Relaxed point defects in Hg2BeTe3 (Cmc21)

Each is one defect in a periodic cell, named by the atoms that it adds and removes. Nearby atoms may have rearranged, and its site needn't be the most stable one. Unless it was free, the lattice is the bulk crystal's, which may come from another functional.

One interstitial O atom (Be12Hg24OTe36), relaxed in r2SCAN+rVV10 with the lattice free:
73
Lattice="-13.1217 0 0 0 -0.0075 -14.4839 19.6826 -11.373 21.72" pbc="T T T"
Hg -2.098 -1.252 -10.933
Hg 2.066 -1.252 -10.933
Be -6.577 -1.167 -10.922
Te -6.577 -0.99 -8.437
Te -1.99 -1.441 -8.103
Te 1.958 -1.441 -8.103
Be -0.016 -2.625 -7.315
Hg -8.668 -2.505 -7.287
Hg -4.486 -2.505 -7.287
Te -0.016 -2.791 -4.826
Te -8.57 -2.333 -4.461
Te -4.584 -2.333 -4.461
Be -0.016 -4.965 -3.703
Be -6.577 -1.162 -3.687
Hg -4.297 -4.967 -3.591
Hg 4.265 -4.967 -3.591
Hg -2.072 -1.285 -3.597
Hg 2.04 -1.285 -3.597
Te -0.016 -4.795 -1.213
Te -6.577 -0.997 -1.203
Te 4.557 -5.2 -0.779
Te 8.532 -5.2 -0.779
Te -1.995 -1.41 -0.791
Te 1.963 -1.41 -0.791
Be 6.545 -6.421 -0.051
Be -0.016 -2.63 -0.073
Hg -2.086 -6.288 0.004
Hg 2.054 -6.288 0.004
Hg -8.65 -2.489 0.006
Hg -4.504 -2.489 0.006
Te 6.545 -6.568 2.415
Te -0.016 -2.787 2.412
Te -1.984 -6.175 2.816
Te 1.952 -6.175 2.816
Te -8.552 -2.368 2.816
Te -4.602 -2.368 2.816
Be 6.545 -8.808 3.407
Hg 11.038 -8.875 3.648
Hg 15.174 -8.875 3.648
Hg 4.45 -5.082 3.611
Hg 8.64 -5.082 3.611
Be -0.016 -4.95 3.556
Te 6.545 -8.648 5.822
Te -0.016 -4.786 6.038
Te 4.582 -5.193 6.417
Te 8.507 -5.193 6.417
Te 11.12 -8.999 6.455
Te 15.091 -8.999 6.455
Be 6.545 -6.542 7.097
Be 13.106 -10.21 7.175
Hg 4.531 -10.044 7.179
Hg 8.559 -10.044 7.179
Hg -2.129 -6.266 7.176
Hg 2.097 -6.266 7.176
O 6.545 -7.171 8.442
Te 13.106 -10.378 9.66
Te 4.611 -9.915 10.027
Te 8.479 -9.915 10.027
Te -1.957 -6.197 10.013
Te 1.925 -6.197 10.013
Te 6.545 -6.555 10.255
Hg 10.996 -8.911 10.835
Hg 15.215 -8.911 10.835
Be 6.545 -8.832 11.062
Te 6.545 -8.666 13.468
Te 11.142 -8.978 13.651
Te 15.069 -8.978 13.651
Be 13.106 -10.193 14.408
Hg 8.723 -10.163 14.486
Hg 17.488 -10.163 14.486
Te 13.106 -10.361 16.902
Te 4.528 -9.977 17.265
Te 8.561 -9.977 17.265
